Relaxed structures: Cmcm TiSi2(010) on Fm-3m Co2MnGa(100)

5 cells of TiSi2(010) on 4 of Co2MnGa(100), with [10-2] along [011]; the film is strained by +1.6% and +0.5% in the plane and −0.4% along its normal. The learned potential PET-MAD placed the film on the substrate, for up to three pairs of terminations. DFT then relaxed up to 6 Å on each side of the interface, with the rest of the substrate held and the rest of the film rigid, and the same atoms of each slab alone.

The interface (40 Co, 20 Ga, 20 Mn, 40 Si and 20 Ti atoms), relaxed in r2SCAN+rVV10:
140
Lattice="8.0043 0 0 0 8.0043 0 0 0 40.32" pbc="T T F"
Ga 0 0 7.26
Ga 4.002 0 7.26
Mn 2.001 2.001 7.26
Mn 6.003 2.001 7.26
Ga 0 4.002 7.26
Ga 4.002 4.002 7.26
Mn 2.001 6.003 7.26
Mn 6.003 6.003 7.26
Co 2.001 0 8.675
Co 6.003 0 8.675
Co 0 2.001 8.675
Co 4.002 2.001 8.675
Co 2.001 4.002 8.675
Co 6.003 4.002 8.675
Co 0 6.003 8.675
Co 4.002 6.003 8.675
Mn 0 0 10.09
Mn 4.002 0 10.09
Ga 2.001 2.001 10.09
Ga 6.003 2.001 10.09
Mn 0 4.002 10.09
Mn 4.002 4.002 10.09
Ga 2.001 6.003 10.09
Ga 6.003 6.003 10.09
Co 2.001 0 11.505
Co 6.003 0 11.505
Co 0 2.001 11.505
Co 4.002 2.001 11.505
Co 2.001 4.002 11.505
Co 6.003 4.002 11.505
Co 0 6.003 11.505
Co 4.002 6.003 11.505
Ga 0 0 12.92
Ga 4.002 0 12.92
Mn 2.001 2.001 12.92
Mn 6.003 2.001 12.92
Ga 0 4.002 12.92
Ga 4.002 4.002 12.92
Mn 2.001 6.003 12.92
Mn 6.003 6.003 12.92
Co 2.001 0 14.335
Co 6.003 0 14.335
Co 0 2.001 14.335
Co 4.002 2.001 14.335
Co 2.001 4.002 14.335
Co 6.003 4.002 14.335
Co 0 6.003 14.335
Co 4.002 6.003 14.335
Mn 8.003 0.003 15.74
Ga 6.003 2 15.747
Mn 0.007 4.003 15.739
Mn 4.004 3.998 15.738
Ga 6.005 6.003 15.744
Mn 3.996 8.003 15.74
Ga 2 2.001 15.751
Ga 2.001 6.004 15.751
Co 1.972 0.004 17.174
Co 0.002 2.022 17.172
Co 3.998 1.98 17.169
Co 2.029 4 17.172
Co 5.999 4.001 17.158
Co 0.002 5.994 17.165
Co 4.004 6.01 17.16
Co 6.012 8.003 17.159
Ga 7.991 0.018 18.532
Ga 0.031 4.005 18.523
Ga 4.016 3.98 18.527
Ga 3.97 8.002 18.518
Mn 5.999 2 18.568
Mn 2.001 6.003 18.59
Mn 6.006 5.999 18.568
Mn 2.002 2.004 18.658
Co 5.896 4.002 19.98
Co 6.103 8 19.977
Co 0.013 5.821 20.076
Co 3.994 6.19 20.054
Co 4.048 1.709 20.173
Co 7.954 2.285 20.171
Co 2.328 4.055 20.189
Co 1.682 7.961 20.187
Si 6 2.002 21.338
Si 2.008 6.012 21.343
Si 4.49 4.937 21.692
Si 7.489 7.093 21.691
Si 6.971 4.434 21.767
Si 5.019 7.569 21.762
Si 2.872 0.533 21.898
Si 0.557 1.152 21.925
Si 3.448 2.857 21.919
Si 1.124 3.478 21.887
Ti 6.797 0.405 23.742
Ti 5.209 3.601 23.733
Ti 0.395 5.215 23.702
Ti 3.604 6.798 23.717
Ti 2.001 2.004 23.896
Si 4.404 1.202 24.327
Si 7.602 2.806 24.325
Si 2.787 4.409 24.311
Si 6.003 6.005 24.256
Si 1.214 7.603 24.314
Si 2.805 0.394 25.922
Si 6.004 2.003 25.911
Si 1.196 3.612 25.921
Si 4.408 5.211 25.88
Si 7.598 6.797 25.881
Ti 0.4 1.202 26.467
Ti 3.601 2.803 26.467
Ti 6.803 4.404 26.467
Ti 2.001 6.005 26.467
Ti 5.202 7.605 26.467
Si 6.802 0.404 28.445
Si 4.399 1.203 28.449
Si 1.999 2.004 28.445
Si 7.6 2.804 28.449
Si 5.201 3.605 28.445
Si 2.798 4.405 28.449
Si 0.398 5.206 28.445
Si 6 6.006 28.449
Si 3.6 6.807 28.445
Si 1.197 7.606 28.449
Ti 2.8 0.401 30.403
Ti 6.001 2.002 30.403
Ti 1.199 3.603 30.403
Ti 4.4 5.204 30.403
Ti 7.602 6.805 30.403
Si 0.399 1.203 31.047
Si 3.6 2.804 31.047
Si 6.802 4.404 31.047
Si 2 6.005 31.047
Si 5.201 7.606 31.047
Si 6.804 0.402 32.77
Si 2.001 2.003 32.77
Si 5.203 3.604 32.77
Si 0.4 5.205 32.77
Si 3.602 6.805 32.77
Ti 4.402 1.202 32.939
Ti 7.604 2.803 32.939
Ti 2.801 4.404 32.939
Ti 6.003 6.005 32.939
Ti 1.2 7.606 32.939

The strained slab of Cmcm TiSi2(010) alone (40 Si and 20 Ti atoms), relaxed in r2SCAN+rVV10:
60
Lattice="8.0043 0 0 0 8.0043 0 0 0 25.6" pbc="T T F"
Si 2.797 0.404 7.168
Si 0.396 1.204 7.198
Si 5.999 2.005 7.168
Si 3.598 2.805 7.198
Si 1.196 3.606 7.168
Si 6.799 4.406 7.198
Si 4.398 5.206 7.168
Si 1.997 6.007 7.198
Si 7.6 6.807 7.168
Si 5.198 7.608 7.198
Ti 6.799 0.404 9.247
Ti 1.997 2.005 9.247
Ti 5.199 3.606 9.247
Ti 0.396 5.207 9.247
Ti 3.598 6.807 9.247
Si 4.398 1.204 9.702
Si 7.6 2.805 9.702
Si 2.797 4.406 9.702
Si 5.999 6.007 9.702
Si 1.196 7.608 9.702
Si 2.797 0.404 11.329
Si 5.999 2.005 11.329
Si 1.197 3.606 11.329
Si 4.398 5.206 11.33
Si 7.6 6.807 11.33
Ti 0.396 1.204 11.921
Ti 3.598 2.805 11.921
Ti 6.8 4.406 11.921
Ti 1.997 6.007 11.921
Ti 5.199 7.608 11.921
Si 6.798 0.406 13.898
Si 4.395 1.205 13.902
Si 1.996 2.007 13.898
Si 7.597 2.806 13.902
Si 5.197 3.608 13.898
Si 2.794 4.407 13.902
Si 0.395 5.208 13.898
Si 5.996 6.008 13.902
Si 3.596 6.809 13.898
Si 1.194 7.609 13.902
Ti 2.796 0.404 15.856
Ti 5.998 2.004 15.856
Ti 1.195 3.605 15.856
Ti 4.397 5.206 15.856
Ti 7.599 6.807 15.856
Si 0.395 1.205 16.5
Si 3.597 2.806 16.5
Si 6.799 4.407 16.5
Si 1.996 6.008 16.5
Si 5.198 7.609 16.5
Si 6.8 0.404 18.223
Si 1.998 2.005 18.223
Si 5.199 3.606 18.223
Si 0.397 5.207 18.223
Si 3.599 6.808 18.223
Ti 4.399 1.205 18.393
Ti 7.601 2.806 18.393
Ti 2.798 4.406 18.393
Ti 6 6.007 18.393
Ti 1.197 7.608 18.393

The interface (40 Co, 20 Ga, 20 Mn, 40 Si and 20 Ti atoms), relaxed in r2SCAN+rVV10:
140
Lattice="8.0043 0 0 0 8.0043 0 0 0 40.32" pbc="T T F"
Ga 0 0 7.065
Ga 4.002 0 7.065
Mn 2.001 2.001 7.065
Mn 6.003 2.001 7.065
Ga 0 4.002 7.065
Ga 4.002 4.002 7.065
Mn 2.001 6.003 7.065
Mn 6.003 6.003 7.065
Co 2.001 0 8.48
Co 6.003 0 8.48
Co 0 2.001 8.48
Co 4.002 2.001 8.48
Co 2.001 4.002 8.48
Co 6.003 4.002 8.48
Co 0 6.003 8.48
Co 4.002 6.003 8.48
Mn 0 0 9.895
Mn 4.002 0 9.895
Ga 2.001 2.001 9.895
Ga 6.003 2.001 9.895
Mn 0 4.002 9.895
Mn 4.002 4.002 9.895
Ga 2.001 6.003 9.895
Ga 6.003 6.003 9.895
Co 2.001 0 11.31
Co 6.003 0 11.31
Co 0 2.001 11.31
Co 4.002 2.001 11.31
Co 2.001 4.002 11.31
Co 6.003 4.002 11.31
Co 0 6.003 11.31
Co 4.002 6.003 11.31
Ga 0 0 12.725
Ga 4.002 0 12.725
Mn 2.001 2.001 12.725
Mn 6.003 2.001 12.725
Ga 0 4.002 12.725
Ga 4.002 4.002 12.725
Mn 2.001 6.003 12.725
Mn 6.003 6.003 12.725
Co 2.001 0 14.14
Co 6.003 0 14.14
Co 0 2.001 14.14
Co 4.002 2.001 14.14
Co 2.001 4.002 14.14
Co 6.003 4.002 14.14
Co 0 6.003 14.14
Co 4.002 6.003 14.14
Mn 4.013 0.002 15.544
Ga 6.003 2.003 15.546
Mn 4 4.012 15.545
Mn 7.994 4.002 15.545
Ga 2 6.003 15.545
Mn 0.001 7.993 15.545
Ga 2.001 2.002 15.557
Ga 6.003 6.004 15.569
Co 5.997 0.024 16.989
Co 4.014 2.037 16.962
Co 7.992 1.964 16.961
Co 1.964 4.015 16.962
Co 6.011 3.983 16.991
Co 0.02 6.011 16.992
Co 3.979 5.996 16.987
Co 2.037 7.993 16.959
Ga 0.077 0.02 18.276
Ga 3.981 0.071 18.275
Ga 0.017 3.926 18.276
Ga 3.929 3.986 18.276
Mn 2.002 2.002 18.43
Mn 5.994 6.008 18.381
Mn 6 2.002 18.583
Mn 2.001 6.005 18.585
Co 2.325 0.043 20.022
Co 0.039 1.687 20.012
Co 3.955 2.33 20.02
Co 1.673 3.965 20.017
Co 6.708 4.304 20.16
Co 4.284 5.307 20.162
Co 7.697 6.728 20.164
Co 5.283 7.715 20.165
Si 1.996 2.006 21.143
Si 6.809 0.515 21.549
Si 0.496 5.202 21.547
Si 5.183 3.513 21.551
Si 3.495 6.825 21.564
Ti 5.996 6.013 22.239
Ti 4.352 1.154 22.273
Ti 7.643 2.869 22.27
Ti 2.851 4.366 22.271
Ti 1.135 7.661 22.273
Si 2.766 0.397 24.225
Si 0.38 1.244 24.232
Si 5.997 2.013 24.208
Si 3.61 2.78 24.231
Si 1.223 3.627 24.223
Si 6.813 4.421 24.226
Si 4.403 5.199 24.219
Si 1.995 6.014 24.213
Si 7.59 6.829 24.22
Si 5.181 7.607 24.227
Ti 6.798 0.412 26.233
Ti 1.995 2.013 26.244
Ti 5.197 3.613 26.233
Ti 0.396 5.214 26.233
Ti 3.594 6.815 26.233
Si 4.396 1.213 26.79
Si 7.598 2.813 26.79
Si 2.795 4.414 26.79
Si 5.997 6.015 26.79
Si 1.194 7.616 26.79
Si 2.796 0.409 28.365
Si 5.998 2.01 28.365
Si 1.195 3.611 28.365
Si 4.397 5.212 28.365
Si 7.599 6.813 28.365
Ti 0.396 1.208 28.925
Ti 3.598 2.809 28.925
Ti 6.8 4.41 28.925
Ti 1.997 6.011 28.925
Ti 5.199 7.612 28.925
Si 6.801 0.414 30.924
Si 4.401 1.214 30.938
Si 1.998 2.015 30.924
Si 7.603 2.815 30.938
Si 5.2 3.615 30.924
Si 2.8 4.416 30.938
Si 0.397 5.216 30.924
Si 6.002 6.016 30.938
Si 3.599 6.817 30.924
Si 1.199 7.617 30.938
Ti 2.798 0.41 32.892
Ti 5.999 2.011 32.892
Ti 1.197 3.612 32.892
Ti 4.399 5.213 32.892
Ti 7.6 6.814 32.892
Si 0.396 1.208 33.447
Si 3.598 2.809 33.447
Si 6.8 4.41 33.447
Si 1.997 6.011 33.447
Si 5.199 7.612 33.447

The strained slab of Cmcm TiSi2(010) alone (40 Si and 20 Ti atoms), relaxed in r2SCAN+rVV10:
60
Lattice="8.0043 0 0 0 8.0043 0 0 0 25.6" pbc="T T F"
Si 6.574 0.281 7.041
Si 1.771 1.881 7.042
Si 4.973 3.482 7.042
Si 0.17 5.083 7.042
Si 3.372 6.684 7.042
Ti 4.173 1.081 7.497
Ti 7.374 2.682 7.497
Ti 2.572 4.283 7.497
Ti 5.773 5.884 7.497
Ti 0.971 7.485 7.497
Si 2.571 0.281 9.456
Si 0.17 1.081 9.461
Si 5.773 1.882 9.456
Si 3.372 2.682 9.461
Si 0.971 3.483 9.456
Si 6.574 4.283 9.461
Si 4.172 5.084 9.456
Si 1.771 5.884 9.461
Si 7.374 6.684 9.456
Si 4.973 7.485 9.461
Ti 6.574 0.281 11.447
Ti 1.771 1.881 11.447
Ti 4.973 3.483 11.447
Ti 0.17 5.083 11.447
Ti 3.372 6.684 11.447
Si 4.172 1.082 12.021
Si 7.374 2.683 12.021
Si 2.571 4.283 12.021
Si 5.773 5.884 12.021
Si 0.97 7.485 12.021
Si 2.572 0.278 13.596
Si 5.774 1.879 13.596
Si 0.971 3.48 13.596
Si 4.173 5.081 13.596
Si 7.375 6.682 13.596
Ti 0.172 1.078 14.156
Ti 3.374 2.679 14.156
Ti 6.576 4.279 14.156
Ti 1.773 5.88 14.156
Ti 4.975 7.481 14.156
Si 6.577 0.283 16.155
Si 4.177 1.083 16.168
Si 1.774 1.884 16.155
Si 7.379 2.684 16.168
Si 4.976 3.485 16.155
Si 2.576 4.285 16.168
Si 0.173 5.085 16.155
Si 5.778 5.886 16.168
Si 3.375 6.686 16.155
Si 0.975 7.487 16.168
Ti 2.574 0.279 18.123
Ti 5.776 1.88 18.123
Ti 0.973 3.481 18.123
Ti 4.175 5.082 18.123
Ti 7.376 6.683 18.123
Si 0.172 1.077 18.678
Si 3.374 2.678 18.678
Si 6.576 4.279 18.678
Si 1.773 5.88 18.678
Si 4.975 7.481 18.678

The interface (40 Co, 20 Ga, 20 Mn, 40 Si and 20 Ti atoms), relaxed in r2SCAN+rVV10:
140
Lattice="8.0043 0 0 0 8.0043 0 0 0 40.32" pbc="T T F"
Ga 0 0 7.186
Ga 4.002 0 7.186
Mn 2.001 2.001 7.186
Mn 6.003 2.001 7.186
Ga 0 4.002 7.186
Ga 4.002 4.002 7.186
Mn 2.001 6.003 7.186
Mn 6.003 6.003 7.186
Co 2.001 0 8.601
Co 6.003 0 8.601
Co 0 2.001 8.601
Co 4.002 2.001 8.601
Co 2.001 4.002 8.601
Co 6.003 4.002 8.601
Co 0 6.003 8.601
Co 4.002 6.003 8.601
Mn 0 0 10.016
Mn 4.002 0 10.016
Ga 2.001 2.001 10.016
Ga 6.003 2.001 10.016
Mn 0 4.002 10.016
Mn 4.002 4.002 10.016
Ga 2.001 6.003 10.016
Ga 6.003 6.003 10.016
Co 2.001 0 11.431
Co 6.003 0 11.431
Co 0 2.001 11.431
Co 4.002 2.001 11.431
Co 2.001 4.002 11.431
Co 6.003 4.002 11.431
Co 0 6.003 11.431
Co 4.002 6.003 11.431
Ga 0 0 12.846
Ga 4.002 0 12.846
Mn 2.001 2.001 12.846
Mn 6.003 2.001 12.846
Ga 0 4.002 12.846
Ga 4.002 4.002 12.846
Mn 2.001 6.003 12.846
Mn 6.003 6.003 12.846
Co 2.001 0 14.261
Co 6.003 0 14.261
Co 0 2.001 14.261
Co 4.002 2.001 14.261
Co 2.001 4.002 14.261
Co 6.003 4.002 14.261
Co 0 6.003 14.261
Co 4.002 6.003 14.261
Mn 0.02 0.017 15.676
Ga 2.002 2.001 15.674
Ga 6.003 2.001 15.662
Mn 3.982 3.986 15.676
Mn 7.987 4.021 15.675
Ga 2.001 6.003 15.67
Ga 6.003 6.004 15.673
Mn 4.019 7.985 15.675
Co -0.001 2.043 17.094
Co 4.004 1.957 17.095
Co 1.938 4.019 17.103
Co 5.962 4.005 17.096
Co 3.987 5.946 17.103
Co 0.014 6.061 17.103
Co 2.064 7.987 17.104
Co 6.043 8.001 17.097
Mn 6.005 2.002 18.408
Ga 0.161 0.07 18.508
Mn 2.001 2.001 18.493
Ga 3.84 3.932 18.505
Ga 7.926 4.168 18.517
Mn 6.003 6.003 18.505
Ga 4.078 7.837 18.52
Mn 2 6.003 18.638
Co 4.051 1.799 19.814
Co 7.959 2.205 19.819
Co 6.226 0.045 19.869
Co 5.778 3.956 19.869
Co 2.23 0.054 20.126
Co 1.769 3.947 20.124
Co 4.025 5.789 20.098
Co 7.979 6.216 20.099
Si 6.002 2 21.041
Ti 0.368 1.064 21.711
Ti 3.627 2.926 21.71
Ti 6.961 4.392 21.717
Ti 1.998 6 21.704
Ti 5.038 7.608 21.715
Si 4.47 5.19 22.245
Si 7.53 6.808 22.247
Si 2.761 0.464 22.311
Si 1.234 3.529 22.307
Si 4.53 1.317 23.626
Si 7.469 2.676 23.625
Si 2.823 4.436 23.833
Si 5.999 5.999 23.823
Si 1.172 7.561 23.835
Ti 1.997 1.997 24.413
Ti 0.39 5.155 24.435
Ti 3.605 6.842 24.436
Ti 6.799 0.356 24.473
Ti 5.2 3.637 24.472
Si 2.801 0.403 26.411
Si 0.392 1.197 26.403
Si 5.999 1.996 26.416
Si 3.603 2.796 26.403
Si 1.193 3.589 26.41
Si 6.805 4.389 26.412
Si 4.401 5.202 26.423
Si 1.997 5.998 26.406
Si 7.598 6.794 26.423
Si 5.194 7.608 26.412
Ti 4.398 1.196 28.398
Ti 7.6 2.797 28.398
Ti 2.798 4.398 28.398
Ti 5.999 5.999 28.398
Ti 1.197 7.6 28.398
Si 6.8 0.395 29
Si 1.997 1.996 29
Si 5.199 3.597 29
Si 0.396 5.198 29
Si 3.598 6.799 29
Si 0.395 1.193 30.621
Si 3.596 2.793 30.621
Si 6.798 4.394 30.621
Si 1.996 5.995 30.621
Si 5.197 7.596 30.621
Ti 2.797 0.391 31.092
Ti 5.999 1.992 31.092
Ti 1.196 3.593 31.092
Ti 4.398 5.194 31.092
Ti 7.6 6.795 31.092
Si 6.793 0.396 33.114
Si 4.396 1.193 33.099
Si 1.99 1.997 33.114
Si 7.598 2.794 33.099
Si 5.192 3.598 33.114
Si 2.796 4.394 33.099
Si 0.39 5.199 33.114
Si 5.997 5.995 33.099
Si 3.591 6.799 33.114
Si 1.195 7.596 33.099

The strained slab of Cmcm TiSi2(010) alone (40 Si and 20 Ti atoms), relaxed in r2SCAN+rVV10:
60
Lattice="8.0043 0 0 0 8.0043 0 0 0 25.6" pbc="T T F"
Ti 0.396 1.194 7.153
Ti 3.598 2.795 7.153
Ti 6.799 4.396 7.153
Ti 1.997 5.997 7.153
Ti 5.198 7.597 7.153
Si 2.797 0.393 7.309
Si 5.999 1.994 7.309
Si 1.196 3.595 7.309
Si 4.398 5.196 7.309
Si 7.6 6.797 7.309
Si 4.398 1.194 9.042
Si 7.599 2.795 9.042
Si 2.797 4.396 9.042
Si 5.999 5.997 9.042
Si 1.196 7.598 9.042
Ti 6.799 0.394 9.719
Ti 1.996 1.994 9.719
Ti 5.198 3.595 9.719
Ti 0.396 5.196 9.719
Ti 3.597 6.797 9.719
Si 2.797 0.394 11.689
Si 0.396 1.194 11.683
Si 5.999 1.994 11.689
Si 3.598 2.795 11.683
Si 1.196 3.595 11.689
Si 6.799 4.395 11.683
Si 4.398 5.196 11.689
Si 1.997 5.996 11.683
Si 7.6 6.797 11.689
Si 5.198 7.597 11.683
Ti 4.398 1.194 13.672
Ti 7.6 2.795 13.672
Ti 2.797 4.396 13.672
Ti 5.999 5.997 13.672
Ti 1.196 7.597 13.672
Si 6.8 0.393 14.274
Si 1.997 1.994 14.274
Si 5.199 3.595 14.274
Si 0.396 5.196 14.274
Si 3.598 6.797 14.274
Si 0.395 1.19 15.895
Si 3.596 2.791 15.895
Si 6.798 4.392 15.895
Si 1.996 5.993 15.895
Si 5.197 7.594 15.895
Ti 2.797 0.389 16.366
Ti 5.998 1.99 16.366
Ti 1.196 3.591 16.366
Ti 4.398 5.192 16.366
Ti 7.599 6.793 16.366
Si 6.793 0.394 18.389
Si 4.396 1.19 18.373
Si 1.99 1.995 18.389
Si 7.598 2.791 18.373
Si 5.192 3.595 18.389
Si 2.795 4.392 18.373
Si 0.389 5.196 18.389
Si 5.997 5.993 18.373
Si 3.591 6.797 18.389
Si 1.194 7.594 18.373
